Relaxed point defects in YBiAlRhO6 (P-1)

Each is one defect in a periodic cell, named by the atoms that it adds and removes. Nearby atoms may have rearranged, and its site needn't be the most stable one. Unless it was free, the lattice is the bulk crystal's, which may come from another functional.

One interstitial Na atom (Al8Bi8NaO48Rh8Y8, charge +1), loosely relaxed in r2SCAN:
81
Lattice="-0.0173 0.0577 10.6396 -5.5391 -7.5465 5.2548 5.5671 -7.5793 5.2754" pbc="T T T"
Rh 0.016 -3.785 2.648
O 0.143 -1.814 3.237
O 1.781 -4.11 3.71
O -1.114 -4.205 4.365
Y 0.767 -5.673 4.98
Y -0.356 -1.953 5.408
O 2.862 -5.602 5.678
O -3.295 -5.575 5.751
Na -1.336 -5.718 5.975
O 1.196 -3.468 6.218
O -4.549 -7.936 6.337
O 1.111 -7.936 6.324
O -1.723 -3.493 6.813
O 4.029 -8.024 6.872
O -1.557 -7.891 6.87
O 0.228 -5.753 7.335
Bi -3.072 -9.438 7.823
Rh 0.033 -11.315 7.876
Bi 2.473 -9.463 7.856
Al 5.521 -7.591 7.95
Al 0.042 -7.522 7.903
Rh 0.02 -3.812 7.926
Bi 3.022 -5.68 8.022
Al -0.004 -0.004 7.966
Bi -2.598 -5.614 8.252
O 0.128 -9.344 8.421
O 0.079 -1.829 8.485
O 1.726 -11.642 8.97
O 1.575 -7.187 9.012
O -4.038 -7.102 9.002
O 1.675 -4.119 9.092
O 4.474 -7.222 9.504
O -1.032 -7.145 9.496
O -1.067 -11.613 9.575
O -1.19 -4.193 9.62
O -2.551 -9.47 10.055
O 2.986 -9.538 10.104
Y 0.15 -13.26 10.521
Al -2.66 -11.267 10.534
Al 2.648 -11.315 10.574
Y -0.321 -9.369 10.623
Rh 2.778 -7.572 10.601
Rh -2.788 -7.529 10.607
Y 0.352 -5.659 10.554
Y -0.339 -1.876 10.685
O -3.032 -5.55 11.101
O 2.596 -5.575 11.085
O 1.13 -10.856 11.556
O -4.529 -7.909 11.631
O 1.136 -3.376 11.577
O 1.016 -7.857 11.665
O -1.652 -10.898 12.075
O 4.007 -7.952 12.214
O -1.569 -7.918 12.224
O -1.695 -3.394 12.161
O -0.158 -13.301 12.711
O -0.103 -5.705 12.751
Rh -0.022 -11.305 13.223
Bi -3.093 -9.407 13.157
Bi 2.473 -9.423 13.158
Al -0.01 -7.534 13.249
Bi 3.184 -5.629 13.234
Bi -2.484 -5.611 13.351
O 0.141 -9.334 13.803
O -3.999 -7.155 14.223
O 1.645 -7.168 14.228
O 1.641 -11.712 14.394
O 4.547 -7.247 14.81
O -1.185 -11.719 14.878
O -1.001 -7.134 14.88
O -2.564 -9.472 15.381
O 2.992 -9.538 15.394
Y 0.274 -13.228 15.783
Al -2.77 -11.284 15.855
Al 2.748 -11.306 15.943
Rh 2.845 -7.574 15.883
Rh -2.878 -7.516 15.888
Y -0.338 -9.348 15.989
O 1.142 -10.893 16.833
O -1.689 -10.924 17.393
O -0.099 -13.268 17.975

One interstitial Na atom (Al8Bi8NaO48Rh8Y8, charge -1), loosely relaxed in r2SCAN:
81
Lattice="-0.0173 0.0577 10.6396 -5.5391 -7.5465 5.2548 5.5671 -7.5793 5.2754" pbc="T T T"
Rh 0.01 -3.752 2.648
O 0.112 -1.776 3.151
O 1.679 -4.064 3.765
O -1.117 -4.088 4.309
Y 0.343 -5.65 5.136
Rh -2.753 -7.526 5.291
Al -2.743 -3.756 5.27
Y -0.337 -1.877 5.348
O -2.962 -5.541 5.541
O 2.589 -5.574 5.677
O 1.092 -7.972 6.238
O -4.531 -7.782 6.316
O 1.166 -3.352 6.276
O 4.044 -8.046 6.828
O -1.648 -3.324 6.776
O -1.468 -7.907 6.958
O 0.231 -5.742 7.342
Na -3.864 -5.249 7.372
Bi -3.074 -9.428 7.806
Al 0.347 -7.575 7.836
Rh 0.018 -11.314 7.877
Bi 2.556 -9.513 7.855
Al 5.478 -7.522 7.908
Bi 2.97 -5.547 7.886
Rh -0.002 -3.772 7.966
O 0.219 -9.38 8.423
Bi -1.937 -6.117 8.609
O -0.026 -1.827 8.624
O 2.01 -7.398 8.682
O -4.201 -6.958 8.935
O 1.705 -11.669 8.962
O 1.626 -4.13 9.165
O -0.296 -7.162 9.475
O -1.137 -11.658 9.569
O 4.52 -7.225 9.562
O -1.135 -4.237 9.687
O -2.565 -9.443 9.988
O 2.998 -9.515 10.085
Y 0.342 -13.2 10.29
Al -2.757 -11.253 10.506
Rh -2.937 -7.444 10.531
Y -0.344 -9.308 10.616
Rh 2.803 -7.543 10.563
Y 0.471 -5.549 10.754
Y -0.334 -1.837 10.788
O 2.672 -5.55 11.093
O -3.133 -5.498 11.151
O 1.115 -10.938 11.493
O 1.161 -3.367 11.612
O 1.044 -7.85 11.709
O -4.727 -8.033 11.843
O -1.718 -10.816 12.029
O -1.657 -3.439 12.092
O -1.592 -7.842 12.184
O 3.797 -7.815 12.345
O -0.337 -13.232 12.524
O -0.105 -5.688 12.842
Bi -3.175 -9.29 13.112
Rh -0.108 -11.23 13.2
Bi 2.46 -9.5 13.18
Al 5.429 -7.605 13.299
Al -0.01 -7.53 13.271
Bi 3.097 -5.656 13.348
Bi -2.495 -5.627 13.334
O 0.096 -9.31 13.795
O -3.988 -7.155 14.282
O 1.543 -7.096 14.313
O 1.616 -11.612 14.381
O 4.503 -7.151 14.84
O -1.169 -11.595 14.913
O -1.035 -7.181 14.855
O 3.019 -9.513 15.403
O -2.619 -9.445 15.433
Y 0.259 -13.147 15.795
Al 2.708 -11.299 15.886
Al -2.759 -11.245 15.855
Rh 2.79 -7.532 15.884
Y -0.38 -9.387 15.967
O 1.103 -10.888 16.831
O -1.698 -10.885 17.414
O -0.137 -13.273 18.031

One interstitial Na atom (Al8Bi8NaO48Rh8Y8, atomic moments summing to 1 μB), loosely relaxed in r2SCAN:
81
Lattice="-0.0173 0.0577 10.6396 -5.5391 -7.5465 5.2548 5.5671 -7.5793 5.2754" pbc="T T T"
Rh 0.014 -3.751 2.637
O 0.109 -1.781 3.169
O 1.686 -4.089 3.76
O -1.125 -4.101 4.299
Y 0.332 -5.651 5.138
Rh -2.751 -7.526 5.279
Al -2.739 -3.768 5.277
Y -0.347 -1.846 5.368
O -2.924 -5.553 5.614
O 2.551 -5.581 5.724
O 1.073 -7.955 6.28
O -4.547 -7.771 6.3
O 1.152 -3.338 6.256
O -1.642 -3.34 6.792
O 4.016 -8.037 6.853
O -1.498 -7.875 6.963
O 0.099 -5.739 7.384
Bi -3.08 -9.408 7.826
Rh 0.014 -11.322 7.89
Bi 2.537 -9.494 7.868
Al 0.243 -7.617 7.876
Al 5.487 -7.544 7.916
Bi 3 -5.595 7.935
Rh 0.031 -3.728 7.953
Bi -1.921 -5.888 8.415
O 0.183 -9.387 8.454
O 0.041 -1.788 8.564
O 1.833 -7.335 8.798
O -4.106 -7.015 8.91
O 1.707 -11.689 8.984
O 1.656 -4.104 9.14
O -0.609 -7.175 9.499
O 4.51 -7.2 9.524
O -1.143 -11.689 9.584
O -1.103 -4.193 9.675
O -2.536 -9.472 10.002
O 2.987 -9.518 10.098
Y 0.344 -13.229 10.277
Al -2.767 -11.279 10.526
Rh -2.808 -7.49 10.544
Y -0.323 -9.391 10.649
Rh 2.801 -7.544 10.583
Y 0.477 -5.587 10.703
Y -0.333 -1.817 10.754
O 2.655 -5.551 11.099
O -3.026 -5.515 11.104
O 1.12 -10.967 11.514
O 1.152 -3.362 11.589
O -4.67 -7.894 11.722
O 1.039 -7.849 11.677
O -1.729 -10.844 12.063
O -1.671 -3.397 12.108
O -1.553 -7.884 12.203
O 3.866 -7.867 12.3
O -0.375 -13.247 12.531
Na 1.591 -12.885 12.64
O -0.101 -5.687 12.798
Bi -3.128 -9.306 13.138
Rh -0.108 -11.241 13.224
Bi 2.471 -9.495 13.179
Al 5.475 -7.567 13.254
Al 0.004 -7.529 13.266
Bi -2.472 -5.605 13.322
Bi 3.088 -5.639 13.351
O 0.121 -9.317 13.804
O -3.979 -7.133 14.265
O 1.545 -7.093 14.306
O 1.647 -11.628 14.37
O -1.031 -7.174 14.848
O 4.501 -7.17 14.824
O -1.146 -11.618 14.943
O 3.021 -9.506 15.393
O -2.595 -9.447 15.407
Y 0.32 -13.191 15.799
Al 2.725 -11.29 15.896
Al -2.753 -11.248 15.866
Rh 2.777 -7.527 15.893
Y -0.362 -9.399 15.972
O 1.122 -10.906 16.846
O -1.7 -10.872 17.427
O -0.127 -13.257 18.022
